Relaxed structures from a DFT study of Zr on Mo's site beside a vacancy of Te in free-standing monolayer 2H-MoTe2

They can include metastable forms and reference structures, such as a clean host or a free molecule. Learned potentials proposed many of the starting structures, and made any amorphous part.

A slab (Mo35Te71Zr, charge +1, net moment 1 μB), relaxed in HSE06:
107
Lattice="21.0747 0 0 -10.5374 18.2512 0 0 0 20" pbc="T T F"
Te 0 2.178 8.061
Te -1.784 5.163 8.107
Te 1.785 5.163 8.109
Te 3.536 2.014 8.224
Te 17.54 2.012 8.219
Te 7.031 2.03 8.314
Te 10.538 2.034 8.315
Te 14.046 2.029 8.314
Te 5.275 5.078 8.281
Te 8.785 5.069 8.325
Te 12.291 5.068 8.324
Te 15.801 5.077 8.278
Te -3.531 8.134 8.284
Te 3.532 8.134 8.285
Te 7.036 8.11 8.312
Te 10.538 8.109 8.332
Te 14.04 8.11 8.311
Te 0.001 8.153 8.266
Te 8.781 11.146 8.335
Te 12.295 11.146 8.334
Te -5.273 11.151 8.321
Te -1.759 11.175 8.292
Te 1.759 11.175 8.292
Te 5.273 11.15 8.321
Te -7.003 14.167 8.291
Te -3.512 14.198 8.327
Te 0 14.202 8.31
Te 3.512 14.197 8.328
Te 7.001 14.165 8.289
Te -8.733 17.2 8.296
Te -5.228 17.216 8.279
Te -1.744 17.241 8.313
Te 1.743 17.241 8.312
Te 5.226 17.213 8.276
Te 8.729 17.198 8.295
Te 10.537 14.195 8.358
Mo -1.745 3.198 9.871
Mo 1.745 3.198 9.873
Mo 0 6.041 9.976
Mo -3.476 6.067 10.039
Mo 3.476 6.068 10.041
Mo 3.59 0.002 10.063
Mo 10.538 0.013 10.108
Mo 17.478 0.002 10.061
Zr -0.006 0.21 10.101
Mo 8.781 3.037 10.109
Mo 12.295 3.038 10.108
Mo 5.226 3.056 10.059
Mo 15.856 3.056 10.057
Mo 7.008 6.083 10.098
Mo 10.538 6.084 10.116
Mo 14.068 6.082 10.096
Mo -1.764 9.136 10.063
Mo 1.766 9.136 10.064
Mo 5.279 9.114 10.099
Mo 8.775 9.117 10.119
Mo 12.301 9.117 10.119
Mo 15.797 9.114 10.097
Mo -7.02 12.173 10.117
Mo -3.508 12.16 10.102
Mo 0 12.168 10.093
Mo 3.508 12.159 10.103
Mo 7.02 12.174 10.117
Mo 10.538 12.15 10.126
Mo 8.698 15.145 10.117
Mo -8.703 15.151 10.118
Mo -5.29 15.217 10.106
Mo -1.748 15.217 10.105
Mo 1.747 15.218 10.105
Mo 5.292 15.217 10.105
Mo -3.516 18.238 10.095
Mo 3.517 18.236 10.094
Te 3.351 2.058 11.779
Te 17.728 2.056 11.78
Te -1.689 5.025 11.814
Te 1.689 5.026 11.816
Te 0 8.067 11.803
Te 6.978 2.037 11.866
Te 10.539 2.034 11.904
Te 14.1 2.037 11.863
Te 5.22 5.066 11.858
Te 8.767 5.067 11.894
Te 12.31 5.067 11.893
Te 15.856 5.066 11.857
Te -3.492 8.083 11.852
Te 3.493 8.083 11.853
Te 7.014 8.096 11.902
Te 10.538 8.105 11.908
Te 14.062 8.096 11.901
Te -5.257 11.136 11.892
Te -1.749 11.138 11.88
Te 1.749 11.139 11.881
Te 5.257 11.136 11.893
Te 8.773 11.143 11.91
Te 12.303 11.143 11.91
Te -6.992 14.173 11.937
Te -3.51 14.196 11.883
Te 0 14.19 11.892
Te 3.511 14.196 11.882
Te 6.99 14.172 11.939
Te 10.536 14.203 11.885
Te -8.708 17.236 11.901
Te -5.253 17.247 11.899
Te -1.755 17.245 11.893
Te 1.755 17.245 11.893
Te 5.251 17.246 11.9
Te 8.702 17.233 11.901

A slab (Mo35Te71Zr, charge +1, net moment 1 μB), relaxed in HSE06:
107
Lattice="21.0747 0 0 -10.5374 18.2512 0 0 0 20" pbc="T T F"
Te -8.682 17.19 8.032
Te 13.909 1.932 8.124
Te -3.489 8.279 8.123
Te 17.421 1.839 8.211
Te 3.503 2.047 8.173
Te 7.023 2.041 8.203
Te 10.501 2.02 8.221
Te 12.357 5.047 8.219
Te 1.795 5.119 8.178
Te 5.308 5.072 8.218
Te 8.816 5.077 8.205
Te -1.67 5.275 8.195
Te 3.543 8.126 8.22
Te 7.058 8.112 8.211
Te 10.579 8.092 8.215
Te 14.107 8.073 8.219
Te 0.025 8.217 8.191
Te 5.282 11.138 8.197
Te 8.802 11.134 8.21
Te 12.311 11.127 8.209
Te -5.267 11.183 8.214
Te -1.744 11.222 8.205
Te 1.772 11.176 8.205
Te -7.02 14.184 8.208
Te -3.526 14.22 8.203
Te -0.022 14.203 8.203
Te 3.49 14.159 8.204
Te 7.02 14.156 8.231
Te 10.565 14.18 8.217
Te -1.782 17.237 8.196
Te 1.687 17.191 8.205
Te 5.139 17.153 8.176
Te 8.682 17.177 8.153
Te -5.278 17.268 8.239
Te 15.992 4.967 8.309
Mo 7.041 0.023 10
Mo 3.475 0.061 10
Te -0.552 2.448 10
Mo 15.576 2.771 10
Mo 5.264 3.036 10
Mo 12.289 3.008 10
Mo 1.913 3.14 10
Mo 8.763 3.06 10
Mo 18.025 3.791 10
Mo 14.132 6.04 10
Mo 3.551 6.087 10
Mo 7.066 6.087 10
Mo 10.587 6.061 10
Mo 0.144 6.229 10
Mo -3.376 6.419 10
Mo -5.23 9.146 10
Mo 5.299 9.133 10
Mo 8.819 9.111 10
Mo 12.343 9.097 10
Mo -1.758 9.204 10
Mo 1.773 9.164 10
Mo 3.53 12.149 10
Mo 7.026 12.122 10
Mo 10.558 12.148 10
Mo -3.508 12.205 10
Mo 0.014 12.195 10
Mo 14.05 12.163 10
Mo -8.764 15.206 10
Mo -5.281 15.212 10
Mo -1.775 15.223 10
Mo 1.731 15.177 10
Mo 5.22 15.18 10
Mo 8.807 15.163 10
Zr -10.394 18.005 10
Mo 6.887 18.037 10
Mo -0.041 18.228 10
Mo 3.424 18.213 10
Te 15.991 4.967 11.691
Te 17.421 1.839 11.788
Te 3.503 2.047 11.828
Te 7.023 2.041 11.797
Te 10.501 2.02 11.779
Te 12.357 5.047 11.781
Te 1.795 5.119 11.823
Te 5.308 5.072 11.782
Te 8.816 5.077 11.795
Te -1.67 5.274 11.805
Te 3.543 8.126 11.78
Te 7.058 8.112 11.789
Te 10.579 8.092 11.785
Te 14.107 8.073 11.781
Te 0.025 8.217 11.809
Te 5.282 11.138 11.803
Te 8.802 11.134 11.79
Te 12.311 11.126 11.791
Te -5.267 11.183 11.786
Te -1.743 11.222 11.795
Te 1.772 11.176 11.795
Te -7.02 14.184 11.792
Te -3.526 14.22 11.797
Te -0.022 14.203 11.797
Te 3.49 14.159 11.795
Te 7.02 14.156 11.769
Te 10.565 14.18 11.783
Te -1.782 17.237 11.804
Te 1.687 17.191 11.794
Te 5.139 17.153 11.823
Te 8.682 17.177 11.847
Te -5.278 17.268 11.762
Te 13.909 1.932 11.876
Te -3.49 8.279 11.877
Te -8.682 17.19 11.968

A slab (Mo35Te71Zr, net moment 2 μB), relaxed in HSE06:
107
Lattice="21.0747 0 0 -10.5374 18.2512 0 0 0 20" pbc="T T F"
Te 0.004 2.155 8.041
Te -1.777 5.151 8.145
Te 1.79 5.111 8.211
Te 3.518 2.041 8.258
Te 7.027 2.034 8.341
Te 14.048 2.028 8.338
Te 17.555 2.015 8.261
Te 5.277 5.073 8.332
Te 15.804 5.074 8.309
Te -3.523 8.128 8.316
Te 0.009 8.148 8.293
Te 3.529 8.129 8.31
Te 7.032 8.109 8.348
Te 14.044 8.11 8.34
Te -5.269 11.153 8.35
Te -1.757 11.172 8.318
Te 1.76 11.17 8.324
Te -7.001 14.17 8.315
Te -3.511 14.202 8.346
Te -0.003 14.203 8.339
Te 3.508 14.195 8.35
Te 6.997 14.165 8.315
Te -8.746 17.196 8.289
Te -5.255 17.241 8.338
Te -1.75 17.243 8.335
Te 1.741 17.241 8.339
Te 5.221 17.212 8.301
Te 8.728 17.201 8.322
Te 10.534 2.034 8.354
Te 8.786 5.07 8.352
Te 12.293 5.068 8.355
Te 10.537 8.109 8.365
Te 5.27 11.147 8.352
Te 8.78 11.149 8.36
Te 12.294 11.148 8.358
Te 10.541 14.2 8.385
Mo 1.695 3.08 9.939
Mo -1.693 3.174 9.897
Mo -0.011 6.053 10.01
Mo 3.515 0.041 10.084
Mo 7.041 0.002 10.124
Mo 10.534 0.002 10.135
Zr 0.046 0.229 10.108
Mo 5.233 3.038 10.1
Mo 8.773 3.047 10.14
Mo 12.303 3.036 10.136
Mo 15.847 3.053 10.085
Mo -3.476 6.061 10.068
Mo 3.491 6.095 10.083
Mo 7.025 6.083 10.133
Mo 10.539 6.079 10.146
Mo 14.07 6.083 10.125
Mo -1.755 9.135 10.091
Mo 1.77 9.132 10.096
Mo 5.265 9.113 10.13
Mo 8.773 9.125 10.147
Mo 12.305 9.12 10.145
Mo 15.803 9.113 10.124
Mo -7.023 12.174 10.14
Mo -3.502 12.167 10.126
Mo -0.002 12.166 10.118
Mo 3.507 12.164 10.129
Mo 7.019 12.173 10.143
Mo 10.538 12.15 10.149
Mo -8.698 15.17 10.138
Mo -5.285 15.201 10.128
Mo -1.754 15.221 10.129
Mo 1.75 15.217 10.129
Mo 5.28 15.213 10.129
Mo 8.695 15.152 10.138
Mo 3.513 18.238 10.12
Mo 6.942 18.237 10.083
Te 3.354 2.064 11.833
Te 17.738 2.052 11.789
Te -1.682 5.011 11.841
Te 1.689 5.003 11.816
Te 0.005 8.066 11.837
Te 6.983 2.035 11.907
Te 10.537 2.031 11.923
Te 14.102 2.033 11.894
Te 5.231 5.064 11.887
Te 8.773 5.068 11.93
Te 12.313 5.065 11.92
Te 15.858 5.061 11.885
Te -3.485 8.079 11.876
Te 3.49 8.09 11.899
Te 7.013 8.101 11.928
Te 10.539 8.108 11.93
Te 14.066 8.098 11.926
Te -5.254 11.141 11.912
Te -1.749 11.139 11.905
Te 1.748 11.14 11.905
Te 5.256 11.139 11.918
Te 12.303 11.148 11.934
Te 8.774 11.151 11.936
Te -3.511 14.201 11.91
Te -0.003 14.192 11.911
Te 3.508 14.197 11.91
Te 10.542 14.212 11.899
Te -8.724 17.241 11.944
Te -1.759 17.243 11.924
Te 1.755 17.243 11.918
Te 5.251 17.243 11.922
Te 8.719 17.244 11.911
Te -5.284 17.267 11.888
Te -6.991 14.179 11.956
Te 6.989 14.177 11.959

A slab (Mo35Te71Zr), relaxed in HSE06:
107
Lattice="21.0747 0 0 -10.5374 18.2512 0 0 0 20" pbc="T T F"
Te -8.689 17.183 8.029
Te 13.904 1.931 8.125
Te -3.481 8.267 8.124
Te 17.413 1.836 8.205
Te 7.023 2.036 8.188
Te 10.495 2.019 8.229
Te 3.47 2.067 8.21
Te 12.356 5.045 8.217
Te 1.813 5.141 8.152
Te 5.303 5.071 8.247
Te 8.815 5.074 8.205
Te -1.649 5.243 8.215
Te 3.543 8.142 8.217
Te 7.058 8.113 8.205
Te 10.578 8.091 8.224
Te 14.11 8.071 8.219
Te 0.033 8.21 8.213
Te 5.28 11.142 8.209
Te 8.801 11.136 8.21
Te 12.314 11.125 8.208
Te -5.26 11.178 8.222
Te -1.74 11.221 8.205
Te 1.771 11.187 8.196
Te -7.015 14.182 8.208
Te -3.526 14.222 8.199
Te -0.024 14.206 8.21
Te 3.489 14.164 8.203
Te 7.017 14.156 8.223
Te 10.566 14.179 8.228
Te -1.783 17.236 8.195
Te 1.687 17.192 8.201
Te 5.14 17.153 8.184
Te 8.687 17.174 8.163
Te 15.99 4.967 8.313
Te -5.287 17.278 8.255
Mo 7.055 0.037 10
Mo 3.44 0.055 10
Te -0.588 2.439 10
Mo 15.571 2.767 10
Mo 5.285 2.999 10
Mo 12.288 3.011 10
Mo 8.748 3.057 10
Mo 1.853 3.225 10
Mo 18.017 3.78 10
Mo 14.126 6.04 10
Mo 3.526 6.117 10
Mo 7.084 6.101 10
Mo 10.589 6.051 10
Mo 0.179 6.199 10
Mo -3.367 6.408 10
Mo -5.226 9.135 10
Mo 5.306 9.126 10
Mo 8.81 9.115 10
Mo 12.35 9.099 10
Mo -1.768 9.211 10
Mo 1.788 9.197 10
Mo 7.03 12.132 10
Mo 10.56 12.138 10
Mo -3.497 12.212 10
Mo 0.019 12.193 10
Mo 3.516 12.16 10
Mo 14.049 12.163 10
Mo -8.751 15.203 10
Mo -5.276 15.203 10
Mo -1.782 15.225 10
Mo 1.735 15.186 10
Mo 5.222 15.173 10
Mo 8.789 15.156 10
Zr -10.384 18.041 10
Mo 6.889 18.048 10
Mo -0.039 18.219 10
Mo 3.415 18.213 10
Te 15.99 4.967 11.687
Te -5.287 17.278 11.745
Te 17.413 1.836 11.795
Te 7.023 2.036 11.812
Te 10.495 2.019 11.771
Te 3.471 2.067 11.791
Te 12.356 5.045 11.783
Te 1.814 5.141 11.849
Te 5.304 5.071 11.753
Te 8.815 5.074 11.795
Te -1.649 5.242 11.786
Te 3.544 8.142 11.784
Te 7.058 8.113 11.795
Te 10.578 8.091 11.776
Te 14.109 8.071 11.781
Te 0.033 8.21 11.788
Te 5.28 11.142 11.792
Te 8.801 11.136 11.79
Te 12.314 11.125 11.792
Te -5.26 11.179 11.778
Te -1.74 11.221 11.796
Te 1.771 11.187 11.805
Te -7.015 14.182 11.793
Te -3.526 14.222 11.801
Te -0.024 14.206 11.791
Te 3.489 14.164 11.797
Te 7.017 14.156 11.777
Te 10.566 14.179 11.772
Te -1.783 17.236 11.805
Te 1.687 17.192 11.799
Te 5.14 17.153 11.816
Te 8.687 17.174 11.837
Te 13.904 1.931 11.875
Te -3.482 8.267 11.877
Te -8.689 17.183 11.971

A slab (Mo35Te71Zr, charge -1, net moment 1 μB), relaxed in HSE06:
107
Lattice="21.0747 0 0 -10.5374 18.2512 0 0 0 20" pbc="T T F"
Te 0 2.127 8.003
Te 3.488 2.055 8.317
Te 17.587 2.056 8.319
Te -1.782 5.084 8.257
Te 1.781 5.085 8.256
Te 0 8.141 8.325
Te -8.742 17.199 8.328
Te 8.742 17.2 8.33
Te 7.02 2.035 8.385
Te 10.538 2.035 8.409
Te 14.056 2.035 8.387
Te 5.276 5.074 8.368
Te 8.784 5.07 8.402
Te 12.292 5.07 8.403
Te 15.798 5.074 8.369
Te -3.521 8.118 8.356
Te 3.521 8.118 8.354
Te 7.029 8.11 8.393
Te 10.537 8.111 8.416
Te 14.046 8.109 8.394
Te -5.267 11.148 8.396
Te 5.267 11.149 8.396
Te -1.758 11.167 8.363
Te 1.758 11.168 8.363
Te 8.78 11.153 8.402
Te 12.295 11.152 8.402
Te -6.993 14.167 8.352
Te -3.507 14.201 8.386
Te 0 14.205 8.384
Te 3.508 14.202 8.386
Te 6.994 14.168 8.352
Te 10.537 14.212 8.431
Te -5.25 17.239 8.371
Te -1.747 17.244 8.379
Te 1.748 17.245 8.38
Te 5.251 17.24 8.372
Mo -1.607 3.058 9.976
Mo 1.609 3.058 9.975
Mo 0 6.059 10.045
Mo 3.525 0.039 10.115
Mo 17.55 0.039 10.116
Zr 0.001 0.276 10.112
Mo 5.229 3.052 10.14
Mo 15.847 3.052 10.142
Mo -3.493 6.077 10.124
Mo 3.493 6.078 10.122
Mo -1.758 9.127 10.133
Mo 1.758 9.128 10.133
Mo 7.038 0 10.164
Mo 14.038 0 10.166
Mo 8.766 3.045 10.186
Mo 12.308 3.045 10.187
Mo 7.018 6.085 10.177
Mo 10.537 6.079 10.195
Mo 14.057 6.084 10.179
Mo -5.26 9.11 10.171
Mo 5.26 9.111 10.17
Mo 8.77 9.129 10.192
Mo 12.305 9.129 10.192
Mo -7.02 12.174 10.183
Mo -3.5 12.169 10.168
Mo 0 12.164 10.157
Mo 3.5 12.169 10.168
Mo 7.02 12.175 10.183
Mo 10.538 12.154 10.19
Mo -8.683 15.173 10.171
Mo -5.278 15.201 10.166
Mo -1.754 15.221 10.17
Mo 1.755 15.221 10.17
Mo 5.279 15.201 10.167
Mo 8.683 15.172 10.171
Mo 0 18.246 10.18
Te 3.322 2.067 11.848
Te 17.754 2.067 11.849
Te 6.971 2.033 11.947
Te 14.104 2.033 11.949
Te -1.671 4.984 11.855
Te 1.672 4.983 11.854
Te 5.225 5.063 11.935
Te 15.849 5.063 11.937
Te -3.48 8.08 11.932
Te 0 8.058 11.879
Te 3.48 8.08 11.931
Te -1.747 11.136 11.942
Te 1.747 11.136 11.942
Te 0 14.192 11.948
Te 10.538 14.231 11.924
Te -5.289 17.267 11.926
Te 5.289 17.267 11.928
Te 10.537 2.029 11.963
Te 8.766 5.067 11.974
Te 12.308 5.067 11.975
Te 7.007 8.104 11.97
Te 10.537 8.113 11.974
Te 14.068 8.105 11.971
Te -5.251 11.142 11.953
Te 5.251 11.142 11.953
Te 8.773 11.159 11.977
Te 12.302 11.159 11.977
Te -6.988 14.185 11.996
Te -3.51 14.202 11.951
Te 3.51 14.202 11.951
Te 6.989 14.185 11.997
Te -1.761 17.242 11.965
Te 1.761 17.242 11.965
Te -8.742 17.258 11.952
Te 8.743 17.259 11.952

A slab (Mo35Te71Zr, charge +2), relaxed in rev-vdW-DF2:
107
Lattice="21.2289 0 0 -10.6145 18.3848 0 0 0 20" pbc="T T F"
Te -8.772 17.345 8.025
Te 14.018 1.955 8.096
Te 3.514 2.075 8.144
Te 1.792 5.163 8.1
Te -3.514 8.327 8.096
Te 8.728 17.305 8.1
Te 17.571 1.856 8.184
Te 10.575 2.044 8.192
Te 7.058 2.069 8.188
Te 5.332 5.117 8.177
Te 8.87 5.124 8.188
Te 12.443 5.087 8.196
Te -1.671 5.283 8.157
Te 14.209 8.133 8.195
Te 3.561 8.172 8.217
Te 7.104 8.178 8.182
Te 10.655 8.155 8.187
Te 0.012 8.262 8.17
Te 5.311 11.223 8.169
Te 8.862 11.217 8.191
Te 12.395 11.208 8.183
Te -5.312 11.26 8.187
Te -1.766 11.304 8.183
Te 1.773 11.252 8.183
Te -7.094 14.293 8.195
Te -3.568 14.327 8.182
Te -0.035 14.312 8.177
Te 3.504 14.264 8.184
Te 7.062 14.263 8.209
Te 10.622 14.288 8.187
Te 1.689 17.325 8.184
Te 5.17 17.286 8.159
Te -5.33 17.398 8.203
Te -1.81 17.373 8.178
Te 16.111 5.006 8.296
Mo 7.057 0.026 10
Mo 3.5 0.078 10
Te -0.479 2.491 9.999
Mo 15.699 2.788 10
Mo 12.379 3.032 10
Mo 5.273 3.098 10
Mo 8.825 3.085 10
Mo 1.972 3.252 10
Mo 18.169 3.809 10
Mo 3.543 6.08 10
Mo 7.083 6.139 10
Mo 10.661 6.115 10
Mo 14.234 6.086 10
Mo 0.179 6.243 10
Mo -3.373 6.458 10
Mo -5.264 9.207 10
Mo 1.767 9.22 10
Mo 5.341 9.206 10
Mo 8.882 9.171 10
Mo 12.427 9.167 10
Mo -1.779 9.266 10
Mo 3.547 12.233 10
Mo 7.066 12.214 10
Mo 10.635 12.247 10
Mo 14.146 12.247 10
Mo -3.548 12.292 10
Mo 0.005 12.288 10
Mo -5.338 15.341 10
Mo -1.8 15.337 10
Mo 1.73 15.293 10
Mo 5.253 15.294 10
Mo 8.866 15.292 10
Mo 12.362 15.341 10
Zr 10.682 18.084 10
Mo 6.949 18.174 10
Mo -0.052 18.379 10
Mo 3.443 18.357 10
Te 16.111 5.006 11.704
Te 17.571 1.856 11.816
Te 10.575 2.044 11.808
Te 7.058 2.069 11.812
Te 5.332 5.117 11.823
Te 8.87 5.124 11.812
Te 12.443 5.087 11.805
Te -1.671 5.283 11.843
Te 14.209 8.132 11.805
Te 3.561 8.172 11.784
Te 7.104 8.178 11.819
Te 10.655 8.155 11.814
Te 0.012 8.262 11.83
Te 5.311 11.223 11.832
Te 8.862 11.217 11.809
Te 12.396 11.208 11.817
Te -5.312 11.26 11.813
Te -1.766 11.304 11.817
Te 1.773 11.252 11.817
Te -7.094 14.293 11.806
Te -3.568 14.326 11.818
Te -0.035 14.312 11.824
Te 3.504 14.264 11.816
Te 7.062 14.263 11.792
Te 10.622 14.288 11.814
Te 1.689 17.325 11.817
Te 5.17 17.286 11.841
Te -5.33 17.398 11.797
Te -1.81 17.373 11.823
Te 14.018 1.955 11.904
Te 3.514 2.075 11.856
Te 1.792 5.163 11.9
Te -3.514 8.327 11.904
Te 8.729 17.305 11.9
Te -8.772 17.345 11.975

A slab (Mo35Te71Zr, charge +1, net moment 1 μB), relaxed in rev-vdW-DF2:
107
Lattice="21.2289 0 0 -10.6145 18.3848 0 0 0 20" pbc="T T F"
Te -8.767 17.332 8.017
Te 14.011 1.955 8.096
Te 1.796 5.156 8.132
Te -3.521 8.332 8.096
Te 8.749 17.311 8.12
Te 17.561 1.863 8.18
Te 10.572 2.04 8.199
Te 3.51 2.072 8.163
Te 7.065 2.061 8.176
Te 5.327 5.114 8.203
Te 8.867 5.118 8.184
Te 12.436 5.088 8.194
Te -1.682 5.29 8.165
Te 14.202 8.137 8.194
Te 3.558 8.187 8.196
Te 7.098 8.176 8.185
Te 10.646 8.156 8.195
Te 0.015 8.267 8.177
Te 5.31 11.225 8.177
Te 8.857 11.221 8.187
Te 12.392 11.214 8.185
Te -5.313 11.265 8.193
Te -1.764 11.304 8.181
Te 1.775 11.258 8.181
Te -7.085 14.294 8.188
Te -3.562 14.327 8.18
Te -0.03 14.311 8.182
Te 3.509 14.27 8.182
Te 7.064 14.265 8.205
Te 10.628 14.291 8.197
Te 1.695 17.324 8.181
Te 5.18 17.291 8.165
Te -5.329 17.4 8.216
Te -1.805 17.369 8.175
Te 16.095 5.012 8.296
Mo 7.078 0.031 10
Mo 3.481 0.062 10
Te -0.555 2.469 10.001
Mo 15.688 2.791 9.999
Mo 12.378 3.035 9.999
Mo 5.298 3.056 10
Mo 8.817 3.082 10
Mo 1.909 3.21 10
Mo 18.151 3.818 10
Mo 3.54 6.136 10
Mo 7.103 6.141 10
Mo 10.655 6.106 10
Mo 14.22 6.091 9.999
Mo 0.148 6.25 10
Mo -3.395 6.465 9.999
Mo -5.272 9.21 9.999
Mo 1.782 9.231 10
Mo 5.329 9.2 10
Mo 8.87 9.182 10
Mo 12.427 9.171 9.999
Mo -1.785 9.272 9.999
Mo 3.543 12.244 10
Mo 7.07 12.22 10
Mo 10.627 12.241 10
Mo -3.541 12.296 10
Mo 0.006 12.285 10
Mo 14.142 12.256 10
Mo -8.842 15.333 10
Mo -5.33 15.329 10
Mo -1.798 15.338 10
Mo 1.739 15.296 10
Mo 5.257 15.291 10
Mo 8.854 15.291 10
Zr 10.727 18.138 10
Mo 6.957 18.19 10
Mo -0.047 18.367 10
Mo 3.441 18.359 9.999
Te 16.095 5.012 11.702
Te 17.56 1.864 11.819
Te 10.573 2.04 11.8
Te 3.51 2.072 11.837
Te 7.065 2.061 11.824
Te 5.327 5.114 11.797
Te 8.868 5.118 11.815
Te 12.436 5.088 11.805
Te -1.682 5.29 11.834
Te 14.202 8.137 11.804
Te 3.558 8.187 11.803
Te 7.098 8.176 11.815
Te 10.647 8.156 11.804
Te 0.014 8.267 11.822
Te 5.31 11.225 11.822
Te 8.857 11.221 11.812
Te 12.392 11.213 11.814
Te -5.313 11.265 11.806
Te -1.764 11.304 11.818
Te 1.775 11.258 11.818
Te -7.085 14.293 11.812
Te -3.562 14.327 11.819
Te -0.03 14.311 11.818
Te 3.509 14.27 11.818
Te 7.064 14.265 11.795
Te 10.628 14.291 11.803
Te 1.695 17.324 11.818
Te 5.179 17.291 11.834
Te -5.329 17.4 11.784
Te -1.805 17.369 11.825
Te 14.012 1.956 11.903
Te 1.796 5.157 11.868
Te -3.521 8.332 11.903
Te 8.748 17.311 11.88
Te -8.767 17.331 11.983

A slab (Mo35Te71Zr, net moment 2 μB), relaxed in rev-vdW-DF2:
107
Lattice="21.2289 0 0 -10.6145 18.3848 0 0 0 20" pbc="T T F"
Te -0.001 2.154 7.995
Te -1.789 5.144 8.21
Te 1.788 5.145 8.207
Te 3.506 2.061 8.304
Te 17.723 2.063 8.304
Te 15.919 5.103 8.346
Te -3.549 8.179 8.329
Te 0.001 8.206 8.305
Te 3.55 8.18 8.33
Te -1.773 11.254 8.336
Te 1.774 11.255 8.336
Te -7.063 14.281 8.347
Te 7.065 14.281 8.347
Te -8.825 17.341 8.325
Te 8.828 17.341 8.324
Te -5.29 17.362 8.338
Te 5.294 17.364 8.342
Te 7.068 2.047 8.359
Te 10.614 2.05 8.384
Te 14.16 2.048 8.36
Te 5.308 5.101 8.35
Te 8.843 5.102 8.382
Te 12.383 5.103 8.381
Te 7.081 8.165 8.364
Te 10.614 8.164 8.388
Te 14.146 8.166 8.363
Te -5.309 11.231 8.367
Te 5.31 11.23 8.369
Te 8.847 11.23 8.379
Te 12.382 11.231 8.377
Te -3.538 14.306 8.361
Te 0.001 14.311 8.357
Te 3.54 14.307 8.363
Te 10.613 14.305 8.384
Te -1.765 17.373 8.363
Te 1.766 17.373 8.36
Mo -1.62 3.128 9.971
Mo 1.62 3.128 9.97
Mo 0 6.094 10.043
Mo 3.557 0.011 10.123
Mo 17.68 0.015 10.123
Zr 0.001 0.295 10.145
Mo 5.266 3.054 10.145
Mo 15.963 3.06 10.143
Mo -3.502 6.117 10.119
Mo 3.499 6.117 10.12
Mo -1.775 9.2 10.13
Mo 1.776 9.201 10.13
Mo 7.071 0.005 10.167
Mo 10.617 -0.001 10.181
Mo 14.156 0.004 10.167
Mo 8.825 3.058 10.188
Mo 12.401 3.06 10.187
Mo 7.062 6.131 10.178
Mo 10.614 6.12 10.194
Mo 14.166 6.13 10.176
Mo 5.305 9.175 10.169
Mo 8.835 9.187 10.19
Mo 12.393 9.19 10.189
Mo 15.925 9.175 10.167
Mo -7.074 12.258 10.179
Mo -3.532 12.259 10.165
Mo 0.001 12.255 10.155
Mo 3.532 12.257 10.166
Mo 7.074 12.259 10.181
Mo 10.615 12.252 10.19
Mo -8.801 15.284 10.176
Mo -5.316 15.326 10.167
Mo -1.769 15.328 10.169
Mo 1.769 15.331 10.17
Mo 5.32 15.325 10.169
Mo 8.8 15.287 10.178
Te 3.319 2.078 11.866
Te 17.902 2.083 11.866
Te -1.683 5.039 11.894
Te 1.68 5.037 11.894
Te -3.508 8.141 11.95
Te 0 8.124 11.895
Te 7.019 2.045 11.981
Te 10.615 2.044 11.991
Te 14.21 2.047 11.978
Te 5.255 5.093 11.953
Te 8.827 5.102 11.995
Te 12.401 5.102 11.995
Te 15.972 5.095 11.954
Te 3.508 8.141 11.951
Te 7.059 8.162 11.997
Te 10.615 8.167 11.997
Te 14.169 8.162 11.994
Te -5.293 11.222 11.975
Te -1.762 11.221 11.963
Te 1.762 11.222 11.965
Te 5.294 11.222 11.977
Te 8.839 11.234 11.997
Te 12.391 11.235 11.998
Te -7.055 14.291 12.002
Te -3.539 14.304 11.975
Te 0.001 14.296 11.972
Te 3.54 14.305 11.974
Te 7.057 14.291 12.005
Te 10.614 14.317 11.978
Te -8.816 17.382 11.982
Te -5.324 17.387 11.968
Te -1.777 17.369 11.983
Te 1.779 17.37 11.986
Te 5.328 17.39 11.966
Te 8.821 17.386 11.984
